Relaxed surfaces of YRhGa3Ge (Cmcm)

Miller indices refer to the conventional cell with roughly a = 4.1 Å, b = 15.7 Å, c = 6.6 Å. A slab's termination, or an adsorbate's site, needn't be the most stable one. Unless it was free, the lattice is the bulk crystal's, which may come from another functional.

A (010) slab (12 Ga, 4 Ge, 4 Rh and 4 Y atoms), relaxed in r2SCAN:
24
Lattice="4.2318 0 0 0 6.6227 0 0 0 30.573" pbc="T T F"
Ga 0 4.077 8.224
Ge 2.116 5.638 8.392
Y 2.116 1.757 9.494
Ga 0 6.174 10.274
Ga 0 3.505 10.692
Rh 2.116 4.835 10.92
Rh 0 1.403 11.94
Ga 2.116 0.134 12.493
Ga 2.116 2.837 12.504
Y 0 4.835 13.47
Ge 0 1.448 14.304
Ga 2.116 3.111 15.263
Ga 2.116 6.423 15.31
Ge 0 4.759 16.269
Y 0 1.524 17.103
Ga 2.116 3.445 18.08
Ga 2.116 6.148 18.069
Rh 0 4.714 18.633
Rh 2.116 1.524 19.653
Ga 0 0.194 19.881
Ga 0 2.862 20.299
Y 2.116 5.068 21.079
Ge 2.116 2.327 22.181
Ga 0 0.766 22.349

A (100) slab (30 Ga, 10 Ge, 10 Rh and 10 Y atoms), relaxed in r2SCAN:
60
Lattice="6.6227 0 0 0 15.273 0 0 0 23.7636" pbc="T T F"
Ge 4.967 0.999 7.523
Ga 0.324 4.897 7.516
Ga 2.988 4.897 7.516
Ga 3.635 10.376 7.516
Ga 6.299 10.376 7.516
Ge 1.656 14.274 7.523
Y 1.656 1.911 7.747
Rh 4.967 3.356 7.747
Ga 0 7.637 7.692
Ga 3.311 7.637 7.692
Rh 1.656 11.917 7.747
Y 4.967 13.362 7.747
Ga 0 0 9.644
Ga 3.311 0 9.644
Ge 1.656 6.661 9.67
Ge 4.967 8.612 9.67
Ga 3.631 2.756 9.773
Ga 6.303 2.756 9.773
Rh 1.656 4.293 9.824
Y 4.967 5.724 9.775
Y 1.656 9.549 9.775
Rh 4.967 10.98 9.824
Ga 0.32 12.517 9.773
Ga 2.991 12.517 9.773
Ge 4.967 0.966 11.882
Y 1.656 1.823 11.882
Rh 4.967 3.325 11.882
Ga 0.317 4.864 11.882
Ga 2.994 4.864 11.882
Ga 0 7.637 11.882
Ga 3.311 7.637 11.882
Ga 3.628 10.409 11.882
Ga 6.306 10.409 11.882
Rh 1.656 11.948 11.882
Y 4.967 13.45 11.882
Ge 1.656 14.307 11.882
Rh 1.656 4.293 13.939
Rh 4.967 10.98 13.939
Ga 3.631 2.756 13.991
Ga 6.303 2.756 13.991
Y 4.967 5.724 13.989
Y 1.656 9.549 13.989
Ga 0.32 12.517 13.991
Ga 2.991 12.517 13.991
Ga 0 0 14.12
Ga 3.311 0 14.12
Ge 1.656 6.661 14.094
Ge 4.967 8.612 14.094
Y 1.656 1.911 16.017
Rh 4.967 3.356 16.016
Rh 1.656 11.917 16.016
Y 4.967 13.362 16.017
Ga 0 7.637 16.071
Ga 3.311 7.637 16.071
Ge 4.967 0.999 16.241
Ga 0.324 4.897 16.247
Ga 2.988 4.897 16.247
Ga 3.635 10.376 16.247
Ga 6.299 10.376 16.247
Ge 1.656 14.274 16.241

A (111) slab (36 Ga, 12 Ge, 12 Rh and 12 Y atoms), relaxed in r2SCAN:
72
Lattice="7.9242 0 0 -2.2599 15.5552 0 0 0 25.7177" pbc="T T F"
Ga -1.602 14.854 7.715
Ga 2.342 7.476 8.217
Ga 0.943 15.1 8.197
Y 6.044 0.935 8.365
Y 5.051 8.812 8.471
Ga 4.631 3.772 8.619
Ge -0.156 9.348 8.747
Ga 3.577 11.584 8.657
Ge 0.883 1.699 8.764
Rh 3.222 1.843 9.26
Rh 2.158 9.66 9.284
Ga 7.251 3.771 9.408
Ga 6.208 11.541 9.402
Rh 3.501 5.855 9.534
Rh 2.418 13.652 9.549
Ge 4.781 13.872 9.726
Ga 0.839 11.779 9.815
Ga 1.945 3.988 9.892
Ge 5.837 6.063 9.879
Ga 4.579 0.386 10.756
Y 0.573 6.565 10.757
Ga 3.51 8.166 10.778
Y -0.521 14.294 10.809
Ga 7.33 0.979 11.114
Ga 6.243 8.819 11.153
Ga 2.13 1.719 11.512
Ga 1.012 9.511 11.511
Y 4.965 3.255 11.707
Y 3.866 11.037 11.712
Ga 3.521 5.907 12.046
Ga 2.408 13.689 12.031
Ge -0.189 3.652 12.143
Ge -1.303 11.459 12.17
Rh 2.093 3.992 12.679
Rh 0.987 11.776 12.67
Ga 6.229 6.027 12.859
Ga 5.099 13.805 12.859
Rh 3.547 0.279 13.048
Rh 2.441 8.063 13.039
Ge 5.837 0.596 13.548
Ge 4.723 8.402 13.574
Ga 1.013 6.147 13.671
Ga -0.133 13.92 13.687
Y 0.668 1.018 14.006
Y -0.43 8.799 14.011
Ga 3.522 2.543 14.207
Ga 2.404 10.335 14.205
Ga 6.215 3.236 14.564
Ga 5.128 11.075 14.604
Ga 1.024 3.888 14.94
Y 2.796 13.315 14.908
Y 3.962 5.49 14.961
Ga -0.044 11.669 14.962
Ge 6.622 5.991 15.839
Ga 2.589 8.066 15.826
Ga 3.695 0.275 15.903
Ge 5.417 13.738 15.991
Rh 1.033 6.199 16.184
Rh -0.143 13.958 16.168
Ga 6.25 0.513 16.316
Ga 5.207 8.283 16.31
Rh 2.376 2.395 16.434
Rh 1.312 10.211 16.457
Ge 4.69 2.707 16.971
Ge 3.651 10.355 16.953
Ga 0.958 0.47 17.061
Ga -0.096 8.282 17.099
Y 7.408 3.243 17.247
Y -1.509 11.119 17.353
Ga 2.192 4.578 17.501
Ga 1.331 12.509 17.521
Ga 3.876 12.755 18.003
